Relaxed structures: Au(111) on BaF2(110) (fluorite structure)

The metal film is strained to fit the substrate, and the learned potential PET-MAD placed it. DFT then relaxed the substrate's upper half and the film's two nearest planes, with the rest of the film rigid.

The substrate's slab alone (16 Ba and 32 F atoms), relaxed in r2SCAN+rVV10:
48
Lattice="4.3568 6.1615 0 -13.0705 6.1615 0 0 0 27.98" pbc="T T F"
Ba -0.001 0 5.547
F -2.178 1.425 5.513
F -6.533 4.732 5.5
F -2.176 4.732 5.5
F 2.181 4.732 5.5
Ba -8.714 6.162 5.547
Ba -4.357 6.162 5.547
Ba -0.001 6.162 5.547
F -10.891 7.587 5.513
F -6.535 7.587 5.513
F -2.178 7.587 5.513
F -6.533 10.894 5.5
F 0 1.54 7.596
Ba -6.535 3.081 7.596
Ba -2.178 3.081 7.596
Ba 2.178 3.081 7.596
F -8.714 4.621 7.596
F -4.357 4.621 7.596
F 0 4.621 7.596
F -8.714 7.702 7.596
F -4.357 7.702 7.596
F 0 7.702 7.596
Ba -6.535 9.242 7.596
F -8.714 10.783 7.596
F -2.177 1.546 9.793
F -6.533 4.618 9.793
F -2.176 4.618 9.793
F 2.18 4.618 9.793
F -10.89 7.707 9.793
F -6.533 7.707 9.793
F -2.177 7.707 9.793
F -6.533 10.78 9.793
Ba 0.002 0.001 9.851
Ba -8.712 6.162 9.851
Ba -4.355 6.162 9.851
Ba 0.002 6.162 9.851
Ba -6.533 3.082 11.842
Ba -2.176 3.082 11.842
Ba 2.181 3.082 11.842
Ba -6.533 9.244 11.842
F 0.003 1.646 11.905
F -8.711 4.519 11.905
F -4.354 4.519 11.905
F 0.003 4.519 11.905
F -8.711 7.807 11.905
F -4.354 7.807 11.905
F 0.003 7.807 11.905
F -8.711 10.68 11.905

The strained film alone (60 Au atoms), relaxed in r2SCAN+rVV10:
60
Lattice="4.3568 6.1615 0 -13.0705 6.1615 0 0 0 27.98" pbc="T T F"
Au 0.505 1.928 14.088
Au -2.109 3.161 14.088
Au -4.723 4.393 14.088
Au 0.214 4.804 14.088
Au -7.337 5.625 14.088
Au -2.4 6.036 14.088
Au 2.538 6.447 14.088
Au -9.951 6.858 14.088
Au -5.014 7.268 14.088
Au -0.076 7.679 14.088
Au -7.628 8.501 14.088
Au -2.69 8.912 14.088
Au -10.242 9.733 14.088
Au -5.304 10.144 14.088
Au -7.918 11.376 14.088
Au -0.164 0.414 16.516
Au -2.778 1.646 16.516
Au -5.392 2.879 16.516
Au -0.454 3.289 16.516
Au -8.006 4.111 16.516
Au -3.068 4.522 16.516
Au 1.869 4.932 16.516
Au -10.62 5.343 16.516
Au -5.682 5.754 16.516
Au -0.745 6.165 16.516
Au -8.297 6.986 16.516
Au -3.359 7.397 16.516
Au -10.911 8.219 16.516
Au -5.973 8.629 16.516
Au -8.587 9.862 16.516
Au -1.129 1.758 18.887
Au -3.743 2.99 18.887
Au 1.195 3.401 18.887
Au -6.357 4.222 18.887
Au -1.419 4.633 18.887
Au 3.519 5.044 18.887
Au -8.971 5.454 18.887
Au -4.033 5.865 18.887
Au 0.905 6.276 18.887
Au -11.585 6.687 18.887
Au -6.647 7.098 18.887
Au -1.709 7.508 18.887
Au -9.261 8.33 18.887
Au -4.324 8.741 18.887
Au -6.938 9.973 18.887
Au 0.517 1.894 21.255
Au -2.097 3.127 21.255
Au -4.711 4.359 21.255
Au 0.227 4.77 21.255
Au -7.325 5.591 21.255
Au -2.387 6.002 21.255
Au 2.551 6.413 21.255
Au -9.939 6.824 21.255
Au -5.001 7.235 21.255
Au -0.063 7.645 21.255
Au -7.615 8.467 21.255
Au -2.678 8.877 21.255
Au -10.23 9.699 21.255
Au -5.292 10.11 21.255
Au -7.906 11.342 21.255
